Relaxed structures from a DFT study of gaseous CH2=NH; name: methanimine

They can include metastable forms and fragments. An ion may have rearranged or come apart. Learned potentials proposed many of the starting structures.

The neutral form of the molecule with SMILES C=N (1 C, 3 H and 1 N atoms, singlet), relaxed in ωB97X-D3(BJ):
5
pbc="F F F"
C -0.272 0.043 0.279
N 0.642 -0.604 -0.307
H -0.761 -0.403 1.147
H -0.619 1.038 -0.021
H 1.01 -0.074 -1.098

The cation of the molecule with SMILES C=N (1 C, 3 H and 1 N atoms, charge +1, doublet), relaxed in ωB97X-D3(BJ):
5
pbc="F F F"
C -0.332 0.082 0.306
N 0.588 -0.356 -0.376
H -0.708 -0.49 1.168
H -0.791 1.056 0.059
H 1.244 -0.292 -1.156
